Relaxed structures from a DFT study of Zr(NMe2)4 adsorbed on bare Mo(110)

They can include metastable forms and reference structures, such as a clean host or a free molecule. Learned potentials proposed many of the starting structures, and made any amorphous part.

A slab (C8H24Mo64N4Zr), relaxed in r2SCAN+rVV10 with the first 32 atoms held:
101
Lattice="10.8912 0 0 -3.6304 10.2683 0 0 0 31" pbc="T T F"
Mo 0.908 1.284 5
Mo 3.63 1.284 5
Mo 6.353 1.284 5
Mo 9.076 1.284 5
Mo 0 3.851 5
Mo 2.723 3.851 5
Mo 5.446 3.851 5
Mo 8.168 3.851 5
Mo -0.908 6.418 5
Mo 1.815 6.418 5
Mo 4.538 6.418 5
Mo 7.261 6.418 5
Mo -1.815 8.985 5
Mo 0.908 8.985 5
Mo 3.63 8.985 5
Mo 6.353 8.985 5
Mo 0 0 7.223
Mo 2.723 0 7.223
Mo 5.446 0 7.223
Mo 8.168 0 7.223
Mo -0.908 2.567 7.223
Mo 1.815 2.567 7.223
Mo 4.538 2.567 7.223
Mo 7.261 2.567 7.223
Mo -1.815 5.134 7.223
Mo 0.908 5.134 7.223
Mo 3.63 5.134 7.223
Mo 6.353 5.134 7.223
Mo -2.723 7.701 7.223
Mo 0 7.701 7.223
Mo 2.723 7.701 7.223
Mo 5.446 7.701 7.223
Mo 0.908 1.285 9.45
Mo 2.748 3.833 9.447
Mo 8.173 3.848 9.443
Mo -0.91 6.419 9.444
Mo 4.536 6.417 9.45
Mo 0.912 8.98 9.443
Mo 3.612 1.295 9.461
Mo 6.333 1.298 9.464
Mo 9.071 1.287 9.454
Mo 0.02 3.841 9.463
Mo 5.429 3.864 9.461
Mo 1.831 6.402 9.464
Mo 7.263 6.416 9.453
Mo -1.813 8.983 9.454
Mo 3.625 8.988 9.454
Mo 6.356 8.983 9.457
Mo 0.926 5.122 11.546
Mo 6.38 5.159 11.548
Mo -0.924 10.236 11.548
Mo 7.293 2.565 11.579
Mo 9.962 2.575 11.571
Mo -1.807 5.157 11.571
Mo -2.707 7.69 11.591
Mo -0.018 7.685 11.571
Mo 2.708 7.718 11.573
Mo 5.45 7.723 11.569
Mo 1.827 10.237 11.579
Mo 4.554 10.256 11.585
Mo 7.242 10.258 11.571
Mo 4.516 2.582 11.735
Mo 1.8 2.53 11.759
Mo 3.663 5.16 11.756
H 5.796 0.189 13.793
H 7.184 2.126 13.798
N 5.054 2.187 13.907
N 1.339 2.49 14.026
H -0.775 2.786 14.048
N 3.576 5.608 14.021
H 2.623 7.518 14.027
H 4.028 0.338 14.091
H 6.478 3.749 14.112
H 0.182 4.266 14.213
H 1.527 6.14 14.225
H 2.099 0.522 14.299
H 0.343 0.638 14.326
C 4.995 0.788 14.31
C 6.36 2.687 14.321
Zr 3.278 3.46 14.28
H 5.686 5.514 14.274
H 5.019 7.142 14.302
C 0.153 3.209 14.492
C 2.522 6.508 14.487
C 1.271 1.152 14.627
C 4.829 6.1 14.609
H 5.213 0.65 15.378
H 6.558 2.513 15.387
H 0.034 3.12 15.582
H 2.582 6.666 15.574
H 1.289 1.215 15.726
H 4.786 6.066 15.708
H 1.859 4.498 16.191
N 3.563 3.247 16.342
H 5.187 2.057 16.918
C 2.499 4.02 16.95
C 4.373 2.63 17.359
H 1.83 3.401 17.568
H 2.88 4.836 17.586
H 3.785 1.944 17.989
H 4.819 3.377 18.036

A slab (C8H24Mo64N4Zr), relaxed in r2SCAN+rVV10 with the first 32 atoms held:
101
Lattice="10.8912 0 0 -3.6304 10.2683 0 0 0 31" pbc="T T F"
Mo 0.908 1.284 5
Mo 3.63 1.284 5
Mo 6.353 1.284 5
Mo 9.076 1.284 5
Mo 0 3.851 5
Mo 2.723 3.851 5
Mo 5.446 3.851 5
Mo 8.168 3.851 5
Mo -0.908 6.418 5
Mo 1.815 6.418 5
Mo 4.538 6.418 5
Mo 7.261 6.418 5
Mo -1.815 8.985 5
Mo 0.908 8.985 5
Mo 3.63 8.985 5
Mo 6.353 8.985 5
Mo 0 0 7.223
Mo 2.723 0 7.223
Mo 5.446 0 7.223
Mo 8.168 0 7.223
Mo -0.908 2.567 7.223
Mo 1.815 2.567 7.223
Mo 4.538 2.567 7.223
Mo 7.261 2.567 7.223
Mo -1.815 5.134 7.223
Mo 0.908 5.134 7.223
Mo 3.63 5.134 7.223
Mo 6.353 5.134 7.223
Mo -2.723 7.701 7.223
Mo 0 7.701 7.223
Mo 2.723 7.701 7.223
Mo 5.446 7.701 7.223
Mo 9.075 1.282 9.448
Mo 5.441 3.855 9.442
Mo 7.263 6.416 9.444
Mo -1.819 8.988 9.444
Mo 0.912 1.282 9.452
Mo 3.649 1.269 9.463
Mo 6.37 1.272 9.461
Mo 2.728 3.848 9.452
Mo -0.004 3.852 9.458
Mo 8.167 3.852 9.453
Mo -0.911 6.42 9.454
Mo 1.817 6.418 9.45
Mo 4.522 6.433 9.463
Mo 0.924 8.971 9.463
Mo 3.606 9.003 9.451
Mo 6.334 8.994 9.463
Mo 7.281 2.596 11.547
Mo 5.434 7.713 11.546
Mo 2.684 0.002 11.578
Mo -0.893 2.572 11.573
Mo 1.799 2.577 11.584
Mo 4.523 2.597 11.579
Mo 0.9 5.112 11.567
Mo 3.647 5.119 11.576
Mo 6.374 5.148 11.569
Mo 9.061 5.146 11.59
Mo -0.029 7.683 11.551
Mo 8.161 7.683 11.576
Mo -3.609 10.264 11.564
Mo 2.69 7.673 11.745
Mo 1.828 10.265 11.732
Mo 8.18 0.027 11.768
H 4.176 2.372 13.746
H 2.805 0.408 13.939
N 4.935 0.383 13.913
N 8.637 0.025 14.008
H 3.649 5.286 13.955
N 2.753 7.22 14.048
H 5.944 2.247 14.097
H 1.303 5.682 14.241
H 4.79 6.625 14.21
H 5.981 8.418 14.227
H -0.089 9.072 14.187
C 4.974 1.789 14.291
H 9.727 1.822 14.294
H 7.978 2.023 14.311
H 0.636 7.31 14.266
Zr 3.063 9.364 14.287
H 7.065 9.801 14.263
C 0.031 10.131 14.407
C 3.788 6.274 14.456
C 8.783 1.352 14.617
C 1.487 6.711 14.593
C 6.063 9.452 14.576
H 4.708 1.94 15.347
H 3.558 0.017 15.492
H 3.735 6.051 15.533
H 8.796 1.279 15.713
H 1.505 6.69 15.693
H 6.027 9.471 15.676
N 3 9.582 16.389
H 6.474 1.416 16.47
H 3.287 7.535 16.797
C 6.48 0.548 17.131
C 3.139 8.481 17.318
H 5.547 0.565 17.718
H 7.306 0.691 17.846
H 2.25 8.371 17.96
H 4.001 8.623 17.99

A slab (C8H24Mo64N4Zr), relaxed in r2SCAN+rVV10 with the first 32 atoms held:
101
Lattice="10.8912 0 0 -3.6304 10.2683 0 0 0 31" pbc="T T F"
Mo 0.908 1.284 5
Mo 3.63 1.284 5
Mo 6.353 1.284 5
Mo 9.076 1.284 5
Mo 0 3.851 5
Mo 2.723 3.851 5
Mo 5.446 3.851 5
Mo 8.168 3.851 5
Mo -0.908 6.418 5
Mo 1.815 6.418 5
Mo 4.538 6.418 5
Mo 7.261 6.418 5
Mo -1.815 8.985 5
Mo 0.908 8.985 5
Mo 3.63 8.985 5
Mo 6.353 8.985 5
Mo 0 0 7.223
Mo 2.723 0 7.223
Mo 5.446 0 7.223
Mo 8.168 0 7.223
Mo -0.908 2.567 7.223
Mo 1.815 2.567 7.223
Mo 4.538 2.567 7.223
Mo 7.261 2.567 7.223
Mo -1.815 5.134 7.223
Mo 0.908 5.134 7.223
Mo 3.63 5.134 7.223
Mo 6.353 5.134 7.223
Mo -2.723 7.701 7.223
Mo 0 7.701 7.223
Mo 2.723 7.701 7.223
Mo 5.446 7.701 7.223
Mo 0.899 1.272 9.425
Mo 3.628 1.28 9.442
Mo -0.002 3.847 9.442
Mo 2.723 3.85 9.446
Mo 5.446 3.854 9.442
Mo 1.818 6.421 9.442
Mo 4.547 6.429 9.426
Mo 6.325 1.303 9.486
Mo 9.067 1.286 9.457
Mo 8.168 3.851 9.46
Mo -0.88 6.398 9.486
Mo 7.269 6.414 9.457
Mo -1.811 8.978 9.455
Mo 0.907 8.985 9.461
Mo 3.626 8.992 9.455
Mo 6.353 8.985 9.454
Mo 1.798 2.546 11.545
Mo 3.646 5.154 11.547
Mo 0.004 0.007 11.575
Mo 7.267 2.568 11.588
Mo 9.986 2.556 11.572
Mo 6.35 5.143 11.573
Mo 9.069 5.134 11.59
Mo -0.004 7.711 11.587
Mo 2.731 7.704 11.57
Mo 5.441 7.693 11.575
Mo 8.162 7.707 11.592
Mo -0.915 10.266 11.57
Mo 1.82 10.26 11.587
Mo 4.544 10.262 11.593
Mo 4.476 2.61 11.798
Mo 0.969 5.093 11.791
N 0.771 5.205 13.944
N 4.659 2.503 13.951
H -1.367 5.156 14.005
H 6.792 2.58 14.059
H 5.448 0.536 14.18
H 3.67 0.645 14.218
H -0.551 3.564 14.198
H 5.956 4.162 14.211
H 1.786 7.047 14.22
H 0.01 7.185 14.159
H 1.542 0.707 14.325
Zr 2.705 3.841 14.286
H 3.927 6.928 14.342
C -0.481 4.628 14.436
C 4.586 1.152 14.517
C 5.894 3.102 14.465
C 0.857 6.555 14.507
C 1.253 1.107 15.3
C 4.177 6.539 15.332
H 0.154 1.044 15.351
H 5.274 6.579 15.418
N 1.709 2.469 15.459
H -0.577 4.752 15.524
N 3.687 5.189 15.499
H 4.626 1.181 15.617
H 5.96 2.998 15.557
H 0.803 6.53 15.607
H 1.66 0.45 16.085
H 3.76 7.217 16.093
C 1.254 3.005 16.731
H 0.164 2.903 16.832
H 1.49 4.07 16.827
C 4.086 4.667 16.795
H 3.832 3.607 16.897
H 5.172 4.757 16.936
H 1.713 2.482 17.584
H 3.602 5.209 17.622

The free adsorbate (C8H24N4Zr), relaxed in r2SCAN+rVV10:
37
C8H24N4Zr
Zr 0.015 0.032 -0.059
C -2.494 -0.395 -1.844
N -1.722 -0.863 -0.714
C -2.381 -1.949 -0.023
H -2.638 -1.188 -2.593
H -3.495 -0.049 -1.543
H -1.987 0.438 -2.339
H -3.373 -1.655 0.353
H -1.79 -2.278 0.836
H -2.528 -2.818 -0.681
C 2.868 -0.601 -0.333
N 1.58 -1.053 -0.821
C 1.683 -2.227 -1.652
H 2.752 0.275 0.319
H 3.383 -1.375 0.257
H 3.54 -0.307 -1.153
H 0.692 -2.538 -1.987
H 2.142 -3.07 -1.113
H 2.301 -2.042 -2.543
C -1.078 2.746 -0.333
N 0.095 1.981 -0.7
C 1.05 2.754 -1.456
H -0.833 3.601 0.314
H -1.795 2.119 0.217
H -1.609 3.137 -1.214
H 1.915 2.14 -1.715
H 0.617 3.136 -2.392
H 1.411 3.625 -0.888
C -0.127 0.978 2.962
N 0.109 -0.078 2.005
C 0.488 -1.314 2.653
H -0.398 1.908 2.455
H -0.942 0.726 3.658
H 0.766 1.184 3.573
H 0.702 -2.091 1.911
H 1.391 -1.194 3.271
H -0.308 -1.694 3.313

A slab (C8H24Mo64N4Zr), relaxed in rev-vdW-DF2 with the first 32 atoms held:
101
Lattice="10.9054 0 0 -3.6351 10.2817 0 0 0 31.0403" pbc="T T F"
Mo 0.909 1.286 5.006
Mo 3.635 1.286 5.006
Mo 6.361 1.286 5.006
Mo 9.088 1.286 5.006
Mo 0 3.856 5.006
Mo 2.727 3.856 5.006
Mo 5.453 3.856 5.006
Mo 8.179 3.856 5.006
Mo -0.909 6.426 5.006
Mo 1.817 6.426 5.006
Mo 4.544 6.426 5.006
Mo 7.27 6.426 5.006
Mo -1.817 8.997 5.006
Mo 0.909 8.997 5.006
Mo 3.635 8.997 5.006
Mo 6.361 8.997 5.006
Mo 0 0 7.232
Mo 2.727 0 7.232
Mo 5.453 0 7.232
Mo 8.179 0 7.232
Mo -0.909 2.57 7.232
Mo 1.817 2.57 7.232
Mo 4.544 2.57 7.232
Mo 7.27 2.57 7.232
Mo -1.817 5.141 7.232
Mo 0.909 5.141 7.232
Mo 3.635 5.141 7.232
Mo 6.361 5.141 7.232
Mo -2.727 7.711 7.232
Mo 0 7.711 7.232
Mo 2.727 7.711 7.232
Mo 5.453 7.711 7.232
Mo 0.91 1.288 9.462
Mo 3.616 1.299 9.475
Mo 6.339 1.301 9.475
Mo 9.083 1.287 9.463
Mo 0.021 3.844 9.475
Mo 2.752 3.837 9.46
Mo 5.433 3.869 9.474
Mo 8.184 3.853 9.453
Mo -0.91 6.427 9.456
Mo 1.836 6.41 9.474
Mo 4.542 6.423 9.463
Mo 7.273 6.425 9.463
Mo -1.816 8.995 9.463
Mo 0.912 8.992 9.453
Mo 3.631 9 9.463
Mo 6.365 8.994 9.466
Mo 7.3 2.569 11.586
Mo 9.974 2.576 11.581
Mo 0.931 5.124 11.562
Mo -1.809 5.161 11.585
Mo 6.386 5.165 11.563
Mo -2.713 7.701 11.605
Mo -0.017 7.696 11.585
Mo 2.714 7.73 11.581
Mo 5.458 7.732 11.585
Mo -0.924 10.25 11.563
Mo 1.828 10.253 11.587
Mo 4.561 10.269 11.596
Mo 7.251 10.27 11.585
Mo 1.804 2.53 11.784
Mo 4.516 2.589 11.765
Mo 3.67 5.165 11.784
H 5.807 0.194 13.811
H 7.2 2.152 13.817
N 5.06 2.201 13.941
N 1.336 2.479 14.047
N 3.563 5.622 14.046
H 2.59 7.533 14.046
H 4.031 0.342 14.14
H -0.787 2.775 14.059
H 6.481 3.783 14.133
H 0.176 4.265 14.231
H 1.497 6.137 14.229
H 2.104 0.502 14.311
H 0.335 0.617 14.336
C 5.008 0.796 14.346
C 6.37 2.713 14.347
Zr 3.273 3.467 14.312
H 5.682 5.538 14.318
H 5.002 7.175 14.328
C 0.145 3.201 14.513
C 2.493 6.515 14.507
C 1.269 1.134 14.645
C 4.813 6.126 14.644
H 5.246 0.657 15.42
H 6.575 2.542 15.423
H 0.022 3.109 15.611
H 2.54 6.67 15.604
H 1.285 1.193 15.752
H 4.759 6.101 15.752
H 1.806 4.515 16.275
N 3.536 3.279 16.388
H 5.194 2.098 16.934
C 2.471 4.038 17.022
C 4.38 2.674 17.392
H 1.821 3.4 17.658
H 2.86 4.857 17.663
H 3.808 1.985 18.049
H 4.841 3.437 18.056

A slab (C8H24Mo64N4Zr), relaxed in vdW-DF2 with the first 32 atoms held:
101
Lattice="11.1831 0 0 -3.7277 10.5435 0 0 0 31.8308" pbc="T T F"
Mo 0.932 1.318 5.134
Mo 3.727 1.318 5.134
Mo 6.523 1.318 5.134
Mo 9.319 1.318 5.134
Mo 0 3.954 5.134
Mo 2.796 3.954 5.134
Mo 5.592 3.954 5.134
Mo 8.387 3.954 5.134
Mo -0.932 6.59 5.134
Mo 1.864 6.59 5.134
Mo 4.66 6.59 5.134
Mo 7.456 6.59 5.134
Mo -1.864 9.226 5.134
Mo 0.932 9.226 5.134
Mo 3.727 9.226 5.134
Mo 6.523 9.226 5.134
Mo 0 0 7.417
Mo 2.796 0 7.417
Mo 5.592 0 7.417
Mo 8.387 0 7.417
Mo -0.932 2.636 7.417
Mo 1.864 2.636 7.417
Mo 4.66 2.636 7.417
Mo 7.456 2.636 7.417
Mo -1.864 5.272 7.417
Mo 0.932 5.272 7.417
Mo 3.727 5.272 7.417
Mo 6.523 5.272 7.417
Mo -2.796 7.907 7.417
Mo 0 7.907 7.417
Mo 2.796 7.907 7.417
Mo 5.592 7.907 7.417
Mo 0.934 1.321 9.709
Mo 3.703 1.341 9.729
Mo 6.497 1.335 9.719
Mo 9.317 1.316 9.699
Mo 0.023 3.937 9.719
Mo 2.826 3.932 9.722
Mo 5.559 3.969 9.729
Mo 8.39 3.952 9.694
Mo -0.936 6.591 9.699
Mo 1.886 6.571 9.719
Mo 4.657 6.584 9.71
Mo 7.456 6.585 9.705
Mo -1.86 9.224 9.704
Mo 0.934 9.221 9.693
Mo 3.728 9.226 9.7
Mo 6.527 9.221 9.707
Mo 0.945 5.257 11.849
Mo 7.483 2.634 11.855
Mo 10.217 2.633 11.861
Mo -1.862 5.288 11.879
Mo 6.54 5.289 11.864
Mo -2.782 7.894 11.899
Mo -0.016 7.896 11.879
Mo 2.787 7.933 11.86
Mo 5.594 7.923 11.879
Mo -0.942 10.513 11.861
Mo 1.874 10.514 11.856
Mo 4.675 10.529 11.885
Mo 7.435 10.526 11.874
Mo 1.852 2.588 12.124
Mo 4.611 2.669 12.132
Mo 3.757 5.288 12.133
H 5.895 0.291 14.454
N 5.137 2.296 14.468
H 7.282 2.329 14.473
N 1.366 2.543 14.502
H -0.763 2.829 14.541
N 3.581 5.733 14.518
H 2.509 7.595 14.595
H 4.14 0.413 14.671
H 6.521 3.914 14.689
H 0.175 4.316 14.697
H 1.487 6.163 14.695
H 2.153 0.569 14.791
H 0.395 0.654 14.804
Zr 3.322 3.548 14.782
H 5.703 5.743 14.826
C 5.088 0.88 14.928
C 6.433 2.86 14.941
H 4.959 7.337 14.867
C 0.152 3.264 14.981
C 2.449 6.574 15.006
C 1.31 1.179 15.113
C 4.818 6.286 15.152
H 5.237 0.799 16.012
H 6.552 2.746 16.027
H 0.05 3.184 16.071
H 2.469 6.663 16.101
H 1.319 1.244 16.21
H 4.749 6.229 16.248
N 3.416 3.447 16.927
H 1.645 4.644 16.927
H 5.113 2.29 17.455
C 2.328 4.157 17.627
C 4.285 2.816 17.925
H 1.726 3.47 18.244
H 2.72 4.939 18.297
H 3.732 2.088 18.541
H 4.712 3.561 18.616
